Relaxed structures: In0.3125Ga0.6875As/GaAs0.875Sb0.125 on GaAs(001)

Each layer is strained to the substrate's lattice, and an alloy is one quasirandom cell.

A superlattice of the two layers (As45Ga39In9Sb3), relaxed in r2SCAN:
96
Lattice="7.9917 0 0 0 7.9917 0 0 0 35.044" pbc="T T T"
In 0.028 4.028 0.773
Ga 3.954 4.02 0.758
In 0.071 7.954 0.814
In 3.928 7.981 0.799
As 5.892 4.087 2.23
As 5.992 7.898 2.327
As 2.085 3.999 2.365
As 2.004 0.005 2.516
In 5.982 2.021 3.788
Ga 2.015 5.963 3.84
Ga 5.973 5.971 3.763
Ga 2.015 2.034 3.854
As 4.026 5.984 5.23
As 7.96 5.97 5.203
As 0.074 2.013 5.323
As 3.925 2.003 5.345
Ga 4.005 4.029 6.685
Ga 7.98 4.028 6.682
Ga 4.002 7.955 6.675
Ga 7.982 7.953 6.673
As 1.999 4.094 8.041
As 5.977 0.001 8.126
As 5.991 3.998 8.109
As 2.008 7.89 8.057
Ga 2.017 5.979 9.537
Ga 5.976 5.979 9.54
In 2.019 2.008 9.56
Ga 5.972 2.018 9.551
As 0.011 5.987 10.889
As 7.89 1.996 11.015
As 3.986 5.909 10.982
As 4.095 2.1 11.107
In 0.009 4.035 12.581
Ga 3.999 4.046 12.576
In 7.984 7.944 12.569
In 4.013 7.961 12.566
As 2.096 4 14.134
As 5.904 4.121 14.086
As 2.004 0.005 14.183
As 5.998 7.878 14.193
Ga 2.021 1.996 15.572
In 5.982 2.032 15.607
Ga 2.022 6.002 15.566
Ga 5.976 5.97 15.654
As 0.037 5.988 17.008
As 3.965 6.007 17.044
As 0.118 2 17.081
As 3.888 1.979 17.116
Ga 0.12 4.014 18.436
Ga 3.881 4.012 18.438
Ga 0.033 7.972 18.479
Ga 3.973 7.97 18.515
Sb 5.995 4.002 19.899
As 1.996 7.967 19.945
As 6.004 7.985 19.898
As 2.002 4.018 19.96
Ga 2.007 1.991 21.335
Ga 5.988 1.912 21.392
Ga 1.998 5.999 21.39
Ga 5.998 6.08 21.416
As 0.012 1.982 22.749
As 3.986 1.98 22.793
As 0.006 6.009 22.81
As 3.993 6.009 22.813
Ga 0.01 0.028 24.189
Ga 3.989 0.003 24.227
Ga 4.002 3.991 24.21
Ga 7.989 3.967 24.17
As 1.979 0.022 25.599
As 6.015 0.019 25.609
As 1.978 3.975 25.607
As 6.018 3.974 25.612
Ga 1.988 1.978 27.046
Ga 1.914 6.012 26.962
Ga 6.09 5.995 26.986
Ga 6.001 1.994 27.063
As 0.01 1.973 28.48
As 3.983 1.968 28.461
As 0.02 6.023 28.479
Sb 3.988 6.007 28.474
Ga 0.069 3.994 29.84
Ga 3.9 3.888 29.916
Ga 7.989 0.009 29.964
Ga 4.001 0.089 30.009
As 2.002 0.029 31.396
As 5.988 0.03 31.432
As 1.969 3.965 31.356
Sb 5.998 3.979 31.386
Ga 1.989 2.011 32.833
Ga 2.012 5.979 32.751
Ga 5.994 1.937 32.945
Ga 5.959 6.069 32.891
As 0.038 6.012 34.165
As 0.03 1.976 34.262
As 3.959 2.076 34.307
As 3.935 5.929 34.266
